Relaxed structures from a DFT study of interstitial F at the 90° Shockley partial in Ge (Fd-3m)

They can include metastable forms and reference structures, such as a clean host or a free molecule. Learned potentials proposed many of the starting structures, and made any amorphous part.

The defect in the dipole's cell (FGe576), relaxed in r2SCAN:
577
Lattice="19.6782 -19.7375 0.0104 21.9969 19.7375 -0.0297 0 0 16.0607" pbc="T T T"
Ge 20.505 -16.857 0.013
Ge 22.787 -16.021 0.012
Ge 15.733 -13.567 0.011
Ge 22.692 -13.561 0.008
Ge 18.051 -12.74 0.012
Ge 24.972 -12.695 0.006
Ge 11.005 -10.287 0.009
Ge 18.019 -10.27 0.008
Ge 24.946 -10.251 0.002
Ge 20.341 -9.452 0.006
Ge 20.373 -6.987 0.007
Ge 27.267 -6.994 -0.006
Ge 15.73 -6.159 0.001
Ge 22.697 -6.164 0.002
Ge 29.574 -6.194 0.015
Ge 8.614 -6.143 0.008
Ge 15.833 -3.689 0.002
Ge 22.804 -3.7 0.004
Ge 29.607 -3.75 0.025
Ge 3.832 -2.877 0.02
Ge 18.205 -2.879 0.001
Ge 25.134 -2.877 -0.005
Ge 18.521 -0.425 0.009
Ge 1.124 0.411 0.037
Ge 20.854 0.417 -0.012
Ge 35.52 2.828 0.008
Ge 7.674 2.918 -0.005
Ge 21.155 2.871 0
Ge 14.36 3.021 0.016
Ge 30.62 3.589 0.048
Ge 23.502 3.7 -0.002
Ge 37.829 3.702 -0.001
Ge 16.663 3.766 0.003
Ge 30.649 6.091 0.008
Ge 16.724 6.203 0.006
Ge 23.614 6.163 -0.002
Ge 32.993 6.95 -0.021
Ge 19.03 7.006 -0.002
Ge 25.956 6.972 0
Ge 25.986 9.443 -0.003
Ge 12.16 9.46 -0.014
Ge 19.051 9.456 0.001
Ge 14.461 10.259 0.023
Ge 21.355 10.281 -0.008
Ge 28.319 10.26 0.008
Ge 21.317 12.74 -0.008
Ge 28.292 12.739 -0.005
Ge 16.725 13.507 -0.017
Ge 23.623 13.565 -0.012
Ge 23.524 16.027 -0.011
Ge 18.898 16.84 -0.01
Ge 3.491 -0.413 0.082
Ge 7.952 0.45 0.072
Ge 14.434 12.693 0.057
Ge 31.914 -2.984 0.152
Ge 13.926 0.643 0.274
Ge 32.485 -0.65 0.679
Ge 11.606 0.65 1.305
Ge 34.797 -0.66 1.668
Ge 11.044 3.003 1.841
Ge 12.198 -6.083 1.942
Ge 12.234 -3.578 1.875
Ge 28.816 -0.455 1.945
Ge 24.337 0.405 1.936
Ge 8.717 7.068 1.937
Ge 17.05 -16.874 2.02
Ge 19.339 -16.023 2.021
Ge 19.23 -13.562 2.017
Ge 26.124 -13.526 1.998
Ge 14.506 -12.79 2.016
Ge 21.533 -12.736 2.013
Ge 14.503 -10.295 2.008
Ge 21.5 -10.276 2.01
Ge 28.377 -10.247 1.981
Ge 16.84 -9.461 2.017
Ge 30.692 -9.491 2.002
Ge 9.839 -9.435 2.023
Ge 23.803 -9.441 2.011
Ge 30.684 -7.072 2.008
Ge 16.875 -6.981 2.02
Ge 23.832 -6.988 2.01
Ge 9.844 -6.926 2.011
Ge 19.219 -6.169 2.016
Ge 26.141 -6.17 2.002
Ge 5.034 -3.687 2.034
Ge 19.327 -3.701 2.02
Ge 26.234 -3.717 2.005
Ge 35.232 -3.032 2.015
Ge 21.675 -2.875 2.008
Ge 28.544 -2.912 2.038
Ge 7.357 -2.826 2.043
Ge 14.678 -2.816 1.987
Ge 21.967 -0.419 1.989
Ge 17.491 0.423 2.039
Ge 39.336 0.39 2.047
Ge 4.264 2.886 2.014
Ge 17.721 2.881 2.015
Ge 24.662 2.859 1.993
Ge 27.058 3.641 1.988
Ge 34.165 3.568 1.994
Ge 20.043 3.704 2.01
Ge 6.51 3.768 1.98
Ge 13.274 3.899 1.997
Ge 27.133 6.124 1.995
Ge 34.158 6.074 1.974
Ge 20.15 6.163 2.007
Ge 13.301 6.305 2.011
Ge 29.496 6.919 2.037
Ge 15.611 7.037 2.014
Ge 22.47 6.993 2.004
Ge 29.509 9.424 2.014
Ge 15.613 9.466 2.026
Ge 22.503 9.457 2.004
Ge 17.908 10.281 2.008
Ge 24.825 10.279 2.001
Ge 17.868 12.727 2.008
Ge 24.797 12.748 2
Ge 20.156 13.559 2
Ge 27.118 13.58 2.002
Ge 20.049 16.01 2.002
Ge 22.331 16.849 1.991
Ge 21.998 19.311 2.002
Ge 32.971 -6.273 2.103
Ge 15.178 -0.384 2.085
Ge 4.669 0.433 2.088
Ge 31.722 2.754 2.11
Ge 32.953 -3.848 2.165
Ge 7.083 -0.355 2.196
Ge 31.102 0.35 2.422
Ge 11.742 -0.356 3.607
Ge 35.322 0.474 3.805
F 33.4 1.069 3.795
Ge 11.131 -2.765 3.909
Ge 37.99 -0.413 3.944
Ge 27.668 0.37 3.928
Ge 9.889 3.855 3.862
Ge 9.873 6.279 3.922
Ge 20.51 -16.857 4.03
Ge 22.79 -16.014 4.031
Ge 15.732 -13.579 4.018
Ge 22.687 -13.561 4.022
Ge 18.048 -12.745 4.021
Ge 24.976 -12.73 4.016
Ge 11.005 -10.304 4.026
Ge 18.023 -10.279 4.019
Ge 24.937 -10.284 4.014
Ge 20.343 -9.459 4.017
Ge 27.231 -9.465 3.997
Ge 13.334 -9.43 4.007
Ge 20.376 -6.995 4.017
Ge 27.234 -7.037 4.008
Ge 13.35 -6.925 3.985
Ge 29.544 -6.302 4.012
Ge 22.695 -6.166 4.015
Ge 8.683 -6.055 4.03
Ge 15.712 -6.131 4.026
Ge 29.57 -3.896 4.025
Ge 36.371 -3.765 4.044
Ge 22.801 -3.707 4.012
Ge 15.788 -3.649 4.034
Ge 8.671 -3.533 4.023
Ge 3.801 -2.887 4.031
Ge 18.182 -2.864 4.029
Ge 25.122 -2.884 4.007
Ge 3.472 -0.422 4.036
Ge 25.352 -0.426 3.981
Ge 1.142 0.415 4.011
Ge 20.873 0.415 4.033
Ge 28.173 2.805 4.032
Ge 14.295 2.91 3.981
Ge 21.169 2.871 4.014
Ge 35.507 2.909 3.967
Ge 7.623 3.017 4.014
Ge 16.608 3.712 4.017
Ge 23.518 3.696 4.001
Ge 37.84 3.693 3.987
Ge 16.701 6.167 4.02
Ge 23.627 6.166 4.005
Ge 33 6.926 4.005
Ge 19.012 6.984 4.012
Ge 25.972 6.978 4
Ge 12.162 7.074 4.015
Ge 19.04 9.437 4.011
Ge 12.154 9.493 4.021
Ge 26.005 9.459 4.003
Ge 14.468 10.25 4.041
Ge 21.344 10.271 4.011
Ge 28.343 10.294 4.012
Ge 21.307 12.73 4.008
Ge 28.339 12.792 4.004
Ge 16.723 13.529 4.024
Ge 23.611 13.555 4.005
Ge 23.502 16.014 4
Ge 18.926 16.902 3.999
Ge 18.501 -0.409 4.086
Ge 14.035 0.447 4.064
Ge 30.62 3.562 4.145
Ge 30.649 6.07 4.078
Ge 14.451 12.673 4.075
Ge 31.797 -2.989 4.187
Ge 8.05 0.629 4.299
Ge 31.216 -0.637 4.729
Ge 10.36 0.64 5.341
Ge 28.905 -0.656 5.752
Ge 39.326 0.381 5.889
Ge 10.924 2.982 5.871
Ge 17.022 -16.885 6.032
Ge 19.319 -16.037 6.037
Ge 19.219 -13.573 6.032
Ge 26.122 -13.51 6.038
Ge 14.55 -12.743 6.025
Ge 21.524 -12.747 6.031
Ge 14.525 -10.264 6.012
Ge 21.489 -10.287 6.029
Ge 28.385 -10.256 6
Ge 23.792 -9.461 6.021
Ge 30.686 -9.458 6.036
Ge 9.838 -9.443 6.035
Ge 16.858 -9.448 6.024
Ge 16.889 -6.978 6.022
Ge 23.812 -7.013 6.024
Ge 30.68 -7.036 6.043
Ge 9.844 -6.938 6.033
Ge 19.23 -6.168 6.023
Ge 26.117 -6.209 6.016
Ge 12.192 -6.091 6.009
Ge 26.176 -3.774 6.02
Ge 5.017 -3.709 6.028
Ge 19.342 -3.705 6.024
Ge 12.221 -3.588 5.984
Ge 28.476 -3.03 6.008
Ge 21.688 -2.875 6.021
Ge 35.185 -2.93 6.024
Ge 7.319 -2.821 6.019
Ge 34.881 -0.472 5.99
Ge 21.987 -0.421 6.033
Ge 24.321 0.42 6.011
Ge 4.27 2.899 6.028
Ge 17.707 2.874 6.028
Ge 24.64 2.874 6.02
Ge 13.234 3.744 5.998
Ge 20.039 3.697 6.018
Ge 27.015 3.68 6.015
Ge 34.312 3.679 6.012
Ge 6.521 3.792 6.042
Ge 34.223 6.148 6.018
Ge 13.269 6.19 6.006
Ge 20.147 6.16 6.019
Ge 27.116 6.152 6.018
Ge 8.733 7.048 5.956
Ge 15.576 6.991 6.028
Ge 22.472 6.982 6.014
Ge 29.47 6.96 6.049
Ge 15.596 9.433 6.044
Ge 22.503 9.447 6.016
Ge 29.5 9.449 6.027
Ge 17.899 10.248 6.02
Ge 24.825 10.265 6.013
Ge 17.872 12.692 6.016
Ge 24.792 12.734 6.009
Ge 20.153 13.558 6.015
Ge 27.11 13.561 6.011
Ge 20.055 16.015 6.001
Ge 22.34 16.852 6.01
Ge 22.023 19.32 5.984
Ge 32.979 -6.259 6.088
Ge 32.957 -3.835 6.143
Ge 14.632 -2.815 6.067
Ge 6.803 -0.383 6.128
Ge 4.5 0.43 6.068
Ge 17.32 0.429 6.095
Ge 32 2.78 6.131
Ge 14.895 -0.346 6.203
Ge 32.603 0.371 6.456
Ge 10.229 -0.389 7.62
Ge 27.944 0.341 7.848
Ge 10.853 -2.802 7.916
Ge 36.049 0.383 7.929
Ge 9.891 3.843 7.911
Ge 20.505 -16.857 8.045
Ge 22.787 -16.02 8.045
Ge 15.732 -13.569 8.038
Ge 22.693 -13.56 8.038
Ge 18.05 -12.74 8.041
Ge 24.973 -12.694 8.036
Ge 11.006 -10.292 8.047
Ge 18.019 -10.271 8.038
Ge 24.947 -10.25 8.033
Ge 13.344 -9.455 8.022
Ge 20.34 -9.452 8.036
Ge 27.249 -9.432 8.008
Ge 13.377 -6.966 8
Ge 20.373 -6.987 8.037
Ge 27.269 -6.992 8.024
Ge 15.73 -6.16 8.031
Ge 22.696 -6.164 8.032
Ge 29.577 -6.19 8.046
Ge 8.614 -6.143 8.038
Ge 36.327 -3.795 8.013
Ge 8.529 -3.666 8.028
Ge 15.833 -3.689 8.033
Ge 22.804 -3.7 8.035
Ge 18.205 -2.879 8.031
Ge 25.135 -2.878 8.024
Ge 18.522 -0.425 8.039
Ge 25.521 -0.432 7.958
Ge 38.357 -0.426 7.971
Ge 20.856 0.416 8.018
Ge 28.216 2.81 7.983
Ge 35.521 2.821 8.021
Ge 7.674 2.919 8.025
Ge 21.156 2.87 8.03
Ge 14.36 3.021 8.046
Ge 23.503 3.7 8.027
Ge 37.828 3.7 8.017
Ge 16.663 3.766 8.032
Ge 30.65 6.085 8.043
Ge 16.724 6.203 8.036
Ge 23.614 6.163 8.028
Ge 9.866 6.265 7.965
Ge 32.995 6.942 8.019
Ge 12.166 7.039 8.008
Ge 19.03 7.006 8.028
Ge 25.957 6.971 8.028
Ge 25.986 9.442 8.026
Ge 12.16 9.461 8.016
Ge 19.051 9.456 8.031
Ge 21.355 10.281 8.024
Ge 28.319 10.259 8.038
Ge 21.317 12.74 8.021
Ge 28.292 12.739 8.025
Ge 16.726 13.508 8.016
Ge 23.623 13.564 8.019
Ge 23.524 16.026 8.016
Ge 18.9 16.839 8.01
Ge 29.613 -3.744 8.054
Ge 3.832 -2.877 8.051
Ge 3.493 -0.413 8.113
Ge 1.127 0.411 8.057
Ge 7.951 0.45 8.102
Ge 30.632 3.581 8.057
Ge 14.461 10.258 8.052
Ge 14.435 12.692 8.086
Ge 31.923 -2.977 8.187
Ge 13.926 0.643 8.304
Ge 32.466 -0.632 8.729
Ge 11.605 0.65 9.334
Ge 34.788 -0.627 9.754
Ge 12.234 -3.578 9.905
Ge 11.045 3.003 9.871
Ge 17.042 -16.856 10.049
Ge 19.231 -13.559 10.046
Ge 26.124 -13.526 10.028
Ge 14.502 -12.799 10.045
Ge 21.534 -12.734 10.044
Ge 14.499 -10.301 10.038
Ge 21.5 -10.275 10.04
Ge 28.378 -10.247 10.012
Ge 16.838 -9.466 10.047
Ge 30.692 -9.492 10.032
Ge 23.804 -9.44 10.041
Ge 30.684 -7.073 10.038
Ge 23.833 -6.987 10.04
Ge 9.844 -6.925 10.042
Ge 19.217 -6.171 10.046
Ge 26.143 -6.169 10.032
Ge 12.198 -6.083 9.972
Ge 26.236 -3.714 10.035
Ge 35.222 -3.016 10.039
Ge 21.674 -2.876 10.039
Ge 14.678 -2.816 10.017
Ge 21.967 -0.419 10.02
Ge 28.803 -0.449 9.989
Ge 24.338 0.404 9.965
Ge 39.368 0.416 10.014
Ge 4.266 2.887 10.045
Ge 17.721 2.881 10.045
Ge 24.662 2.859 10.022
Ge 34.17 3.526 10.023
Ge 27.058 3.642 10.015
Ge 20.042 3.704 10.039
Ge 6.512 3.768 10.011
Ge 13.274 3.899 10.027
Ge 27.132 6.125 10.025
Ge 34.157 6.05 10.018
Ge 20.15 6.163 10.036
Ge 13.301 6.305 10.04
Ge 15.612 7.036 10.044
Ge 22.47 6.993 10.034
Ge 8.718 7.068 9.968
Ge 29.509 9.426 10.044
Ge 22.503 9.456 10.034
Ge 17.908 10.28 10.039
Ge 24.825 10.278 10.031
Ge 17.868 12.726 10.038
Ge 24.798 12.747 10.03
Ge 20.157 13.557 10.03
Ge 27.118 13.58 10.032
Ge 20.05 16.01 10.02
Ge 22.333 16.847 10.022
Ge 22.018 19.312 10.032
Ge 19.339 -16.019 10.052
Ge 9.838 -9.434 10.055
Ge 16.873 -6.985 10.051
Ge 32.973 -6.278 10.133
Ge 5.035 -3.688 10.064
Ge 19.326 -3.702 10.051
Ge 28.549 -2.912 10.07
Ge 7.357 -2.825 10.073
Ge 15.178 -0.384 10.115
Ge 4.672 0.434 10.117
Ge 17.491 0.423 10.068
Ge 31.706 2.761 10.142
Ge 29.493 6.921 10.066
Ge 15.614 9.464 10.055
Ge 32.955 -3.855 10.193
Ge 7.085 -0.355 10.227
Ge 31.094 0.351 10.463
Ge 11.742 -0.356 11.637
Ge 11.131 -2.764 11.939
Ge 35.758 0.35 11.853
Ge 9.891 3.855 11.893
Ge 15.723 -13.586 12.049
Ge 24.977 -12.729 12.046
Ge 18.018 -10.285 12.05
Ge 24.938 -10.283 12.044
Ge 20.34 -9.462 12.048
Ge 27.232 -9.465 12.027
Ge 13.334 -9.431 12.037
Ge 20.374 -6.998 12.048
Ge 27.234 -7.037 12.039
Ge 13.35 -6.925 12.015
Ge 29.545 -6.304 12.042
Ge 22.694 -6.168 12.045
Ge 22.8 -3.708 12.042
Ge 25.122 -2.885 12.037
Ge 25.347 -0.427 12.014
Ge 38.175 -0.435 11.967
Ge 1.151 0.423 12.042
Ge 27.661 0.379 11.968
Ge 35.483 2.823 12.006
Ge 14.296 2.91 12.011
Ge 21.167 2.871 12.043
Ge 7.625 3.018 12.044
Ge 16.608 3.712 12.047
Ge 23.516 3.697 12.03
Ge 37.808 3.681 12.018
Ge 23.625 6.166 12.035
Ge 9.874 6.279 11.952
Ge 32.998 6.923 12.038
Ge 19.012 6.982 12.042
Ge 25.97 6.978 12.03
Ge 12.162 7.073 12.045
Ge 19.041 9.435 12.041
Ge 26.005 9.459 12.033
Ge 21.344 10.27 12.042
Ge 28.342 10.296 12.041
Ge 21.308 12.73 12.039
Ge 28.339 12.793 12.034
Ge 23.612 13.553 12.035
Ge 23.504 16.013 12.03
Ge 18.902 16.848 12.029
Ge 20.511 -16.851 12.06
Ge 22.792 -16.012 12.061
Ge 22.689 -13.559 12.052
Ge 18.044 -12.754 12.051
Ge 11.005 -10.304 12.055
Ge 8.683 -6.052 12.059
Ge 15.712 -6.132 12.056
Ge 29.569 -3.898 12.056
Ge 36.331 -3.768 12.075
Ge 15.788 -3.649 12.064
Ge 8.671 -3.532 12.053
Ge 3.803 -2.887 12.062
Ge 18.181 -2.864 12.059
Ge 3.478 -0.422 12.067
Ge 18.5 -0.41 12.116
Ge 14.035 0.447 12.094
Ge 20.871 0.415 12.062
Ge 28.166 2.812 12.065
Ge 30.644 6.08 12.109
Ge 16.701 6.167 12.05
Ge 12.155 9.492 12.051
Ge 14.469 10.246 12.071
Ge 14.45 12.668 12.106
Ge 16.721 13.525 12.055
Ge 31.799 -3 12.214
Ge 30.611 3.574 12.179
Ge 8.051 0.629 12.33
Ge 31.228 -0.649 12.759
Ge 10.361 0.64 13.372
Ge 28.907 -0.645 13.784
Ge 10.925 2.982 13.901
Ge 14.524 -10.266 14.043
Ge 28.385 -10.257 14.03
Ge 26.119 -6.206 14.046
Ge 12.192 -6.09 14.038
Ge 12.221 -3.587 14.014
Ge 28.481 -3.025 14.038
Ge 7.32 -2.821 14.05
Ge 34.889 -0.446 13.976
Ge 24.314 0.421 14.042
Ge 39.351 0.407 13.977
Ge 24.635 2.875 14.049
Ge 13.235 3.744 14.028
Ge 20.039 3.696 14.048
Ge 27.008 3.684 14.048
Ge 34.226 6.14 14.041
Ge 13.269 6.19 14.037
Ge 20.147 6.159 14.05
Ge 27.113 6.155 14.049
Ge 8.733 7.047 13.986
Ge 22.472 6.982 14.045
Ge 22.503 9.446 14.046
Ge 17.9 10.247 14.049
Ge 24.825 10.265 14.043
Ge 17.872 12.69 14.046
Ge 24.792 12.733 14.04
Ge 20.152 13.558 14.045
Ge 27.111 13.561 14.041
Ge 20.055 16.018 14.044
Ge 22.341 16.851 14.039
Ge 22.039 19.321 14.013
Ge 17.014 -16.865 14.063
Ge 19.319 -16.032 14.066
Ge 19.22 -13.57 14.063
Ge 26.123 -13.51 14.068
Ge 14.55 -12.745 14.057
Ge 21.525 -12.745 14.061
Ge 21.489 -10.286 14.059
Ge 23.793 -9.46 14.051
Ge 30.686 -9.46 14.066
Ge 9.836 -9.438 14.062
Ge 16.857 -9.45 14.055
Ge 16.889 -6.979 14.052
Ge 23.814 -7.01 14.054
Ge 30.68 -7.039 14.074
Ge 9.843 -6.934 14.061
Ge 32.98 -6.264 14.117
Ge 19.23 -6.169 14.054
Ge 26.179 -3.769 14.05
Ge 5.018 -3.709 14.058
Ge 19.341 -3.706 14.054
Ge 21.687 -2.875 14.051
Ge 35.17 -2.917 14.062
Ge 14.633 -2.814 14.097
Ge 21.982 -0.421 14.062
Ge 4.501 0.431 14.1
Ge 17.32 0.429 14.125
Ge 4.272 2.9 14.057
Ge 17.707 2.874 14.058
Ge 34.312 3.662 14.054
Ge 6.523 3.792 14.072
Ge 15.577 6.991 14.059
Ge 29.465 6.966 14.08
Ge 15.596 9.432 14.076
Ge 29.498 9.454 14.057
Ge 32.951 -3.842 14.174
Ge 6.804 -0.383 14.159
Ge 14.894 -0.346 14.233
Ge 31.985 2.801 14.173
Ge 32.606 0.386 14.469
Ge 10.23 -0.389 15.651
Ge 10.853 -2.802 15.946
Ge 27.936 0.343 15.882
Ge 36.051 0.39 15.939
Ge 9.892 3.842 15.942
Ge 27.248 -9.434 16.038
Ge 13.377 -6.965 16.029
Ge 36.326 -3.796 16.042
Ge 25.515 -0.431 15.985
Ge 38.356 -0.424 16.033
Ge 28.21 2.812 16.012
Ge 9.866 6.265 15.996
Ge 12.166 7.039 16.039
Ge 13.344 -9.453 16.052
Ge 8.529 -3.666 16.058
